Relaxed structures from a DFT study of interstitial N inside the layer in free-standing monolayer MoSi2N4

They can include metastable forms and reference structures, such as a clean host or a free molecule. Learned potentials proposed many of the starting structures, and made any amorphous part.

A slab (Mo36N145Si72, charge +1), relaxed in r2SCAN+rVV10:
253
Lattice="17.3378 0 0 -8.6689 15.015 0 0 0 23" pbc="T T F"
N 15.955 0.938 7.824
N 5.721 13.243 7.827
Si 7.236 14.175 7.921
N 8.72 13.318 8.005
N 1.468 0.831 8.154
N 4.348 0.832 8.182
N 7.238 0.831 8.191
N 10.131 0.828 8.202
N 13.024 0.823 8.187
N 2.897 3.338 8.183
N 5.788 3.334 8.185
N 8.68 3.33 8.192
N 11.573 3.325 8.202
N 14.462 3.308 8.227
N 0.015 3.354 8.188
N -1.441 5.833 8.197
N 1.45 5.842 8.189
N 4.339 5.837 8.185
N 7.231 5.833 8.185
N 10.123 5.829 8.191
N 13.013 5.824 8.199
N -2.885 8.336 8.193
N 0.003 8.34 8.192
N 2.89 8.336 8.189
N 5.783 8.335 8.183
N 8.678 8.332 8.183
N 11.566 8.333 8.19
N -4.328 10.841 8.192
N -1.438 10.843 8.193
N 1.452 10.845 8.197
N 4.328 10.823 8.188
N 7.239 10.826 8.154
N 10.122 10.836 8.188
N -5.768 13.343 8.188
N -2.878 13.345 8.19
N 0.018 13.346 8.199
N 2.921 13.349 8.227
Si 0.02 1.674 8.599
Si 5.785 11.659 8.6
Si 8.672 11.669 8.643
Si -7.214 14.183 8.643
Si 14.49 1.612 8.678
Si 2.907 1.67 8.666
Si 5.793 1.666 8.676
Si 8.683 1.663 8.684
Si 11.579 1.657 8.69
Si -1.44 4.165 8.689
Si 1.457 4.178 8.679
Si 4.344 4.169 8.674
Si 7.234 4.165 8.677
Si 10.126 4.161 8.684
Si 13.017 4.154 8.695
Si -2.885 6.667 8.686
Si 0.003 6.672 8.682
Si 2.894 6.671 8.679
Si 5.786 6.666 8.674
Si 8.678 6.663 8.676
Si 11.568 6.662 8.682
Si -4.329 9.171 8.681
Si -1.441 9.174 8.683
Si 1.448 9.175 8.682
Si 4.334 9.162 8.679
Si 7.232 9.16 8.666
Si 10.122 9.165 8.676
Si -5.771 11.674 8.679
Si -2.882 11.676 8.681
Si 0.007 11.678 8.686
Si 2.897 11.677 8.69
Si -4.321 14.18 8.675
Si -1.43 14.179 8.682
Si 1.466 14.178 8.695
Si 4.402 14.174 8.677
N 6.685 14.494 9.459
N -0.046 1.629 10.37
N 2.885 1.665 10.402
N 5.781 1.668 10.413
N 8.672 1.667 10.422
N 11.565 1.665 10.431
N -1.445 4.167 10.428
N 1.445 4.174 10.414
N 4.336 4.17 10.411
N 7.227 4.17 10.414
N 10.117 4.169 10.422
N 13.002 4.172 10.432
N -2.889 6.673 10.423
N 0 6.673 10.419
N 2.891 6.673 10.415
N 5.781 6.673 10.411
N 8.67 6.673 10.413
N 11.56 6.673 10.419
N -4.336 9.177 10.418
N -1.445 9.176 10.419
N 1.446 9.177 10.419
N 4.333 9.175 10.414
N 7.224 9.182 10.402
N 10.115 9.177 10.412
N -5.788 11.684 10.416
N -2.891 11.679 10.418
N 0.001 11.679 10.423
N 2.893 11.681 10.428
N 5.791 11.738 10.371
N 8.652 11.717 10.389
N -7.266 14.177 10.389
N -4.335 14.18 10.412
N -1.444 14.181 10.419
N 1.443 14.182 10.432
N 14.457 1.649 10.453
N 4.356 14.184 10.453
N 7.022 14.297 10.622
Mo 2.882 -0.001 11.643
Mo 1.432 2.497 11.637
Mo 5.778 10.023 11.637
Mo 8.666 10.017 11.644
Mo 0.015 0.004 11.692
Mo 5.776 0.001 11.658
Mo 8.664 0 11.669
Mo 11.542 -0.001 11.681
Mo 4.331 2.501 11.652
Mo 7.223 2.503 11.66
Mo 10.112 2.504 11.669
Mo 12.996 2.517 11.681
Mo 15.886 2.503 11.672
Mo -2.891 5.009 11.671
Mo 0.001 5.005 11.664
Mo 2.89 5.003 11.657
Mo 5.78 5.005 11.656
Mo 8.668 5.006 11.66
Mo 11.556 5.009 11.669
Mo -4.336 7.51 11.663
Mo -1.445 7.509 11.664
Mo 1.446 7.507 11.66
Mo 4.337 7.508 11.657
Mo 7.224 7.512 11.652
Mo 10.112 7.51 11.658
Mo -2.892 10.012 11.662
Mo -0.001 10.01 11.664
Mo 2.89 10.01 11.664
Mo 11.555 10.013 11.658
Mo -4.338 12.514 11.658
Mo -1.448 12.513 11.663
Mo 1.441 12.512 11.671
Mo 4.33 12.519 11.672
Mo 7.229 12.498 11.693
Mo 10.098 12.521 11.653
Mo 14.367 0.047 11.846
N 0.006 1.665 12.909
N 2.879 1.666 12.888
N 5.773 1.67 12.9
N 8.664 1.671 12.91
N 11.548 1.674 12.924
N -1.443 4.174 12.914
N 1.444 4.162 12.895
N 4.333 4.168 12.898
N 7.222 4.172 12.903
N 10.109 4.174 12.91
N 12.999 4.184 12.922
N -2.891 6.678 12.91
N 0.001 6.674 12.905
N 2.892 6.672 12.9
N 5.781 6.676 12.898
N 8.665 6.678 12.9
N 11.554 6.68 12.907
N -4.339 9.18 12.904
N -1.447 9.177 12.907
N 1.445 9.175 12.905
N 4.342 9.181 12.896
N 7.221 9.186 12.888
N 10.107 9.182 12.896
N -5.79 11.685 12.898
N -2.896 11.681 12.904
N -0.005 11.677 12.91
N 2.887 11.676 12.914
N 5.786 11.675 12.909
N 8.662 11.674 12.913
N -7.224 14.19 12.913
N -4.344 14.184 12.896
N -1.453 14.182 12.907
N 1.432 14.179 12.922
N 14.44 1.736 12.975
N 4.272 14.154 12.975
N 7.225 14.181 12.972
Si 2.886 1.671 14.629
Si 5.775 1.671 14.638
Si 8.662 1.671 14.647
Si 1.444 4.172 14.634
Si 4.333 4.172 14.636
Si 7.221 4.173 14.641
Si 10.108 4.175 14.647
Si -2.894 6.681 14.648
Si -0.002 6.677 14.642
Si 2.89 6.674 14.637
Si 5.778 6.674 14.636
Si 8.665 6.676 14.638
Si 11.553 6.68 14.644
Si -4.339 9.18 14.642
Si -1.449 9.178 14.644
Si 1.441 9.176 14.642
Si 4.333 9.177 14.635
Si 7.22 9.178 14.63
Si 10.109 9.179 14.635
Si -5.783 11.68 14.638
Si -2.895 11.681 14.642
Si -0.008 11.678 14.648
Si -4.339 14.184 14.635
Si -1.453 14.183 14.644
Si -0.004 1.674 14.657
Si 11.549 1.674 14.663
Si 14.44 1.688 14.709
Si -1.449 4.18 14.654
Si 12.999 4.183 14.661
Si 2.879 11.678 14.654
Si 5.773 11.679 14.657
Si 8.667 11.68 14.66
Si -7.226 14.182 14.659
Si 1.432 14.179 14.661
Si 4.314 14.178 14.709
Si 7.22 14.183 14.7
N 1.442 0.837 15.13
N 4.327 0.837 15.121
N 7.216 0.836 15.132
N 10.105 0.836 15.144
N -0.002 3.341 15.132
N 2.887 3.336 15.121
N 5.776 3.338 15.128
N 8.664 3.34 15.135
N 11.553 3.344 15.144
N -1.446 5.848 15.136
N 1.444 5.839 15.124
N 4.334 5.84 15.125
N 7.221 5.842 15.128
N 10.108 5.845 15.132
N 12.997 5.852 15.14
N -2.895 8.348 15.134
N -0.003 8.343 15.132
N 2.89 8.342 15.125
N 5.779 8.344 15.121
N 8.663 8.347 15.121
N 11.551 8.349 15.129
N -4.341 10.848 15.128
N -1.453 10.846 15.134
N 1.436 10.841 15.136
N 4.33 10.843 15.132
N 7.22 10.845 15.131
N 10.112 10.846 15.13
N -5.782 13.348 15.129
N -2.899 13.35 15.128
N -0.014 13.346 15.14
N 12.993 0.84 15.173
N 15.892 0.845 15.17
N 14.444 3.361 15.176
N 2.867 13.338 15.176
N 5.77 13.342 15.17
N 8.673 13.344 15.161

A slab (Mo36N145Si72, charge +1), relaxed in HSE06:
253
Lattice="17.2989 0 0 -8.6494 14.9813 0 0 0 23" pbc="T T F"
N 4.341 0.826 7.936
N 1.446 5.835 7.948
N -5.754 13.308 7.941
N 1.447 0.83 7.97
N 7.223 0.829 7.955
N 10.106 0.833 7.971
N 12.99 0.834 7.991
N 15.868 0.83 7.993
N 0.008 3.323 7.991
N 2.892 3.332 7.95
N 5.777 3.329 7.952
N 8.661 3.328 7.963
N 11.546 3.327 7.979
N 14.429 3.323 8.002
N -1.434 5.814 7.991
N 4.33 5.83 7.953
N 7.214 5.826 7.958
N 10.099 5.823 7.966
N 12.983 5.817 7.979
N -2.876 8.312 7.971
N 0.003 8.319 7.968
N 2.886 8.328 7.954
N 5.769 8.323 7.956
N 8.654 8.32 7.959
N 11.539 8.316 7.964
N -4.315 10.81 7.957
N -1.434 10.814 7.963
N 1.445 10.82 7.962
N 4.324 10.819 7.956
N 7.209 10.816 7.956
N 10.097 10.814 7.956
N -2.871 13.311 7.957
N 0.01 13.315 7.963
N 2.89 13.318 7.969
N 5.763 13.311 7.954
N 8.652 13.31 7.955
Si 2.903 1.661 8.423
Si 5.781 1.662 8.438
Si 1.453 4.172 8.432
Si 4.338 4.165 8.442
Si 7.218 4.161 8.449
Si 2.89 6.666 8.442
Si 5.773 6.66 8.447
Si 4.328 9.156 8.447
Si 7.211 9.151 8.448
Si -5.757 11.643 8.441
Si -2.876 11.646 8.45
Si 5.766 11.645 8.446
Si 8.653 11.642 8.446
Si -7.196 14.136 8.429
Si -4.313 14.143 8.438
Si -1.432 14.146 8.449
Si 7.206 14.136 8.439
Si 0.012 1.659 8.488
Si 8.661 1.664 8.453
Si 11.543 1.665 8.471
Si 14.428 1.661 8.485
Si -1.43 4.155 8.485
Si 10.1 4.16 8.46
Si 12.983 4.158 8.478
Si -2.878 6.651 8.47
Si 0.007 6.659 8.459
Si 8.656 6.656 8.452
Si 11.539 6.653 8.46
Si -4.318 9.148 8.454
Si 10.096 9.149 8.45
Si -1.437 9.152 8.458
Si 1.445 9.156 8.452
Si 0.005 11.65 8.454
Si 2.886 11.651 8.453
Si 1.448 14.149 8.458
Si 4.329 14.145 8.462
N 0.021 1.653 10.234
N 2.936 1.656 10.158
N 5.788 1.662 10.176
N 8.661 1.665 10.191
N 11.544 1.668 10.209
N 14.433 1.659 10.234
N -1.426 4.151 10.233
N 1.455 4.225 10.171
N 4.343 4.172 10.179
N 7.219 4.164 10.186
N 10.101 4.161 10.197
N 12.987 4.155 10.217
N -2.88 6.648 10.208
N 0 6.662 10.202
N 2.891 6.678 10.181
N 5.773 6.662 10.184
N 8.655 6.656 10.189
N 11.539 6.652 10.197
N -4.32 9.147 10.192
N 10.095 9.147 10.188
N -1.44 9.153 10.195
N 1.441 9.158 10.19
N 4.324 9.158 10.185
N 7.209 9.15 10.186
N -5.755 11.637 10.179
N -2.878 11.648 10.187
N 5.756 11.64 10.185
N 8.65 11.636 10.183
N 0.002 11.652 10.191
N 2.882 11.653 10.191
N -7.18 14.113 10.165
N -4.318 14.145 10.178
N -1.434 14.148 10.186
N 4.323 14.149 10.204
N 7.165 14.112 10.179
N 1.445 14.15 10.195
Mo 5.775 -0.001 11.412
Mo 8.652 0 11.422
Mo 11.53 -0.001 11.433
Mo 4.359 2.498 11.404
Mo 7.22 2.498 11.416
Mo 10.095 2.498 11.429
Mo 1.55 2.562 11.352
Mo 0.009 5.015 11.439
Mo 2.908 5.029 11.413
Mo 5.778 4.999 11.414
Mo 8.655 4.994 11.422
Mo 11.537 4.992 11.435
Mo -4.323 7.488 11.429
Mo -1.442 7.494 11.432
Mo 1.445 7.501 11.424
Mo 4.332 7.5 11.416
Mo 7.212 7.49 11.418
Mo 10.094 7.487 11.423
Mo -5.762 9.979 11.418
Mo -2.882 9.986 11.423
Mo 0 9.99 11.424
Mo 2.882 9.989 11.421
Mo 5.763 9.98 11.417
Mo 8.651 9.977 11.417
Mo -7.193 12.458 11.409
Mo -4.319 12.479 11.412
Mo -1.44 12.484 11.42
Mo 1.44 12.484 11.424
Mo 4.319 12.478 11.426
Mo 7.192 12.452 11.419
Mo 8.646 14.867 11.368
Mo -5.755 14.976 11.408
Mo 5.753 14.966 11.443
Mo 12.977 2.494 11.456
Mo 15.855 2.496 11.493
Mo -2.878 4.993 11.455
N 2.917 1.673 12.626
N 5.778 1.665 12.643
N 1.495 4.233 12.649
N 4.338 4.168 12.64
N 7.211 4.163 12.649
N 2.895 6.676 12.65
N 5.77 6.661 12.648
N 7.208 9.152 12.649
N -5.76 11.643 12.645
N 8.651 11.64 12.644
N -7.199 14.12 12.631
N -4.322 14.148 12.64
N -1.443 14.15 12.65
N 8.65 1.666 12.654
N 11.527 1.664 12.667
N 14.397 1.662 12.713
N -1.448 4.177 12.711
N 10.09 4.163 12.66
N 12.971 4.164 12.678
N -2.885 6.664 12.667
N 0.001 6.67 12.664
N 8.65 6.658 12.653
N 11.532 6.659 12.66
N -4.325 9.155 12.655
N -1.443 9.159 12.658
N 1.442 9.16 12.655
N 4.324 9.156 12.651
N 10.092 9.152 12.651
N 5.758 11.636 12.653
N -2.884 11.653 12.65
N -0.002 11.654 12.654
N 2.879 11.65 12.656
N 1.438 14.148 12.658
N 4.315 14.143 12.666
N 7.176 14.078 12.659
N -0.301 1.121 12.84
N 0.351 2.221 12.823
Si 2.875 1.674 14.375
Si 5.759 1.669 14.38
Si 8.636 1.668 14.391
Si 11.509 1.667 14.405
Si 1.418 4.174 14.413
Si 4.317 4.167 14.377
Si 7.199 4.165 14.386
Si 10.078 4.166 14.397
Si 12.955 4.171 14.416
Si -2.897 6.676 14.405
Si -0.009 6.675 14.405
Si 2.879 6.666 14.388
Si 5.762 6.661 14.385
Si 8.642 6.662 14.39
Si 11.522 6.666 14.397
Si -4.334 9.165 14.392
Si -1.449 9.166 14.395
Si 1.437 9.162 14.393
Si 4.32 9.156 14.389
Si 7.203 9.157 14.386
Si 10.084 9.16 14.388
Si 5.756 11.649 14.391
Si -5.773 11.655 14.382
Si -2.891 11.658 14.387
Si -0.008 11.656 14.391
Si 2.874 11.651 14.393
Si 8.641 11.655 14.382
Si -7.22 14.149 14.379
Si 1.427 14.15 14.395
Si 4.304 14.146 14.407
Si -4.332 14.153 14.376
Si -1.451 14.152 14.387
Si 7.182 14.157 14.424
Si 14.382 1.667 14.473
Si -1.464 4.186 14.471
Si -0.053 1.686 14.618
N 1.431 0.837 14.893
N 4.311 0.838 14.862
N 7.195 0.835 14.878
N 10.072 0.833 14.888
N 12.938 0.827 14.909
N 2.866 3.333 14.869
N 5.754 3.332 14.872
N 8.637 3.332 14.883
N 11.516 3.332 14.895
N 14.39 3.342 14.929
N 1.433 5.84 14.885
N 4.317 5.828 14.874
N 7.201 5.828 14.878
N 10.082 5.831 14.886
N 12.963 5.837 14.895
N -1.455 5.857 14.907
N -2.893 8.338 14.888
N -0.006 8.336 14.887
N 2.878 8.327 14.881
N 5.761 8.325 14.878
N 8.644 8.327 14.88
N 11.525 8.331 14.884
N -4.333 10.829 14.879
N -1.45 10.828 14.883
N 1.433 10.824 14.884
N 4.316 10.819 14.882
N 7.202 10.823 14.877
N 10.083 10.828 14.875
N -5.777 13.325 14.865
N -2.894 13.323 14.875
N -0.013 13.319 14.883
N 2.866 13.314 14.888
N 5.746 13.312 14.891
N 8.638 13.326 14.876
N 15.785 0.828 15.064
N -0.038 3.384 15.053

A slab (Mo36N145Si72, charge +1), relaxed in HSE06:
253
Lattice="17.2989 0 0 -8.6494 14.9813 0 0 0 23" pbc="T T F"
N 1.553 0.771 7.845
N 15.746 0.772 7.846
Si 0 1.522 8.142
N 4.343 0.82 8.185
N 7.212 0.827 8.184
N 10.087 0.827 8.184
N 12.955 0.82 8.184
N 0 3.253 8.181
N 2.881 3.32 8.183
N 5.765 3.325 8.187
N 8.649 3.327 8.184
N 11.534 3.325 8.187
N 14.418 3.32 8.183
N -1.434 5.788 8.216
N 1.434 5.788 8.216
N 4.321 5.817 8.191
N 7.207 5.823 8.183
N 10.092 5.823 8.183
N 12.978 5.817 8.191
N -2.876 8.303 8.19
N 0 8.297 8.198
N 2.876 8.303 8.19
N 5.764 8.317 8.182
N 8.649 8.32 8.177
N 11.535 8.317 8.182
N -4.315 10.803 8.181
N -1.437 10.802 8.185
N 1.437 10.802 8.185
N 4.315 10.803 8.181
N 7.206 10.818 8.176
N 10.093 10.819 8.176
N -5.74 13.292 8.17
N -2.871 13.303 8.179
N 0 13.305 8.182
N 2.871 13.303 8.179
N 5.74 13.292 8.17
N 8.649 13.33 8.17
Si 2.88 1.642 8.615
Si 14.418 1.642 8.615
Si -7.176 14.151 8.597
Si 7.177 14.151 8.598
Si 5.774 1.661 8.676
Si 8.649 1.663 8.675
Si 11.525 1.661 8.676
Si -1.442 4.121 8.708
Si 1.442 4.121 8.708
Si 4.324 4.154 8.681
Si 7.208 4.16 8.675
Si 10.091 4.16 8.675
Si 12.974 4.154 8.681
Si -2.877 6.64 8.687
Si 0 6.636 8.701
Si 2.877 6.64 8.687
Si 5.764 6.653 8.676
Si 8.649 6.655 8.672
Si 11.534 6.653 8.676
Si -4.318 9.14 8.675
Si -1.438 9.139 8.683
Si 1.438 9.139 8.683
Si 4.318 9.14 8.675
Si 7.207 9.15 8.667
Si 10.092 9.15 8.667
Si -5.755 11.634 8.666
Si -2.875 11.638 8.672
Si 0 11.641 8.676
Si 2.875 11.638 8.672
Si 5.755 11.634 8.666
Si 8.649 11.654 8.658
Si -4.306 14.137 8.665
Si -1.436 14.142 8.673
Si 1.436 14.142 8.673
Si 4.306 14.137 8.665
N 0.002 1 9.77
N 2.832 1.656 10.385
N 5.77 1.667 10.411
N 8.649 1.667 10.412
N 11.529 1.667 10.411
N 14.466 1.656 10.385
N 4.318 4.165 10.418
N 7.207 4.163 10.412
N 10.092 4.163 10.412
N 12.98 4.165 10.418
N -2.881 6.662 10.424
N 0 6.658 10.438
N 2.881 6.662 10.424
N 5.765 6.658 10.413
N 8.649 6.659 10.409
N 11.534 6.658 10.413
N -4.321 9.151 10.412
N -1.44 9.153 10.42
N 1.44 9.153 10.42
N 4.322 9.151 10.412
N 7.208 9.155 10.404
N 10.091 9.155 10.404
N -5.754 11.642 10.404
N -2.877 11.649 10.409
N 0 11.65 10.413
N 2.878 11.649 10.409
N 5.754 11.642 10.404
N 8.649 11.661 10.394
N -7.132 14.121 10.378
N -4.309 14.148 10.405
N -1.438 14.149 10.41
N 1.438 14.149 10.41
N 4.309 14.148 10.405
N 7.132 14.121 10.378
N -1.439 4.165 10.451
N 1.439 4.165 10.451
N 0 1.877 10.679
Mo 0 0.034 11.589
Mo 5.774 0.003 11.639
Mo 8.65 0.002 11.642
Mo 11.525 0.003 11.639
Mo 4.323 2.493 11.634
Mo 7.208 2.5 11.642
Mo 10.09 2.5 11.642
Mo 12.976 2.493 11.634
Mo 5.767 4.995 11.645
Mo 8.649 4.996 11.642
Mo 11.532 4.995 11.645
Mo -4.326 7.495 11.648
Mo 4.327 7.495 11.648
Mo 7.209 7.492 11.639
Mo 10.09 7.492 11.639
Mo -5.765 9.984 11.637
Mo -2.882 9.989 11.645
Mo 0 9.99 11.649
Mo 2.882 9.989 11.645
Mo 5.765 9.984 11.637
Mo 8.649 9.994 11.63
Mo -7.188 12.485 11.616
Mo -4.316 12.483 11.637
Mo -1.439 12.485 11.642
Mo 1.44 12.485 11.642
Mo 4.316 12.483 11.637
Mo 7.188 12.485 11.616
Mo -5.749 14.978 11.623
Mo 5.749 14.979 11.623
Mo -2.89 5.013 11.662
Mo 0 5.015 11.683
Mo 2.89 5.013 11.662
Mo -1.443 7.498 11.66
Mo 1.443 7.498 11.66
Mo 1.48 2.556 11.753
Mo 15.818 2.556 11.752
N 8.649 11.672 12.847
N -7.204 14.156 12.831
N 7.204 14.156 12.831
N 2.911 1.651 12.893
N 5.766 1.667 12.87
N 8.649 1.668 12.872
N 11.533 1.667 12.87
N 14.388 1.651 12.893
N -1.455 4.217 12.93
N 1.455 4.217 12.93
N 4.33 4.16 12.878
N 7.209 4.164 12.874
N 10.09 4.164 12.874
N 12.969 4.16 12.877
N -2.89 6.672 12.89
N 0 6.677 12.903
N 2.89 6.672 12.89
N 5.77 6.661 12.874
N 8.649 6.662 12.871
N 11.529 6.661 12.874
N -4.328 9.16 12.874
N -1.443 9.164 12.883
N 1.443 9.164 12.883
N 4.328 9.16 12.874
N 7.212 9.161 12.866
N 10.087 9.161 12.866
N -5.767 11.654 12.858
N -2.882 11.655 12.873
N 0 11.656 12.876
N 2.882 11.655 12.873
N 5.767 11.654 12.857
N -4.318 14.152 12.864
N -1.44 14.152 12.872
N 1.44 14.152 12.872
N 4.318 14.152 12.864
N 0 1.684 12.958
Si 2.893 1.667 14.634
Si 5.771 1.669 14.61
Si 8.65 1.67 14.609
Si 11.528 1.669 14.61
Si 14.406 1.667 14.634
Si 4.33 4.166 14.616
Si 7.21 4.166 14.611
Si 10.089 4.166 14.611
Si 12.969 4.166 14.616
Si -2.886 6.671 14.628
Si 0 6.676 14.642
Si 2.886 6.671 14.628
Si 5.769 6.663 14.611
Si 8.649 6.662 14.609
Si 11.53 6.663 14.611
Si -4.328 9.163 14.611
Si -1.443 9.167 14.621
Si 1.443 9.167 14.621
Si 4.328 9.163 14.611
Si 7.21 9.16 14.604
Si 10.089 9.16 14.604
Si -5.769 11.657 14.597
Si -2.884 11.659 14.61
Si 0 11.66 14.614
Si 2.884 11.659 14.61
Si 5.769 11.657 14.597
Si 8.649 11.66 14.587
Si -7.207 14.161 14.591
Si -4.319 14.155 14.603
Si -1.44 14.154 14.61
Si 1.44 14.154 14.61
Si 4.319 14.156 14.603
Si 7.207 14.161 14.591
Si 0 1.675 14.682
Si -1.446 4.182 14.666
Si 1.446 4.182 14.667
N 1.451 0.83 15.124
N 4.334 0.832 15.11
N 7.21 0.837 15.099
N 10.089 0.837 15.099
N 12.965 0.832 15.11
N 15.848 0.83 15.124
N 2.889 3.332 15.122
N 5.769 3.332 15.103
N 8.649 3.333 15.101
N 11.53 3.332 15.103
N 14.41 3.332 15.122
N -1.444 5.848 15.142
N 1.444 5.848 15.142
N 4.328 5.831 15.106
N 7.209 5.83 15.102
N 10.09 5.83 15.102
N 12.971 5.831 15.106
N -2.887 8.337 15.111
N 0 8.342 15.119
N 2.887 8.337 15.111
N 5.77 8.33 15.099
N 8.649 8.329 15.097
N 11.529 8.33 15.099
N -4.33 10.83 15.095
N -1.443 10.831 15.106
N 1.444 10.831 15.106
N 4.33 10.83 15.095
N 7.212 10.83 15.084
N 10.087 10.83 15.084
N -5.771 13.325 15.072
N -2.884 13.323 15.098
N 0 13.324 15.103
N 2.884 13.323 15.098
N 5.771 13.325 15.072
N 8.649 13.329 15.067
N 0 3.346 15.155
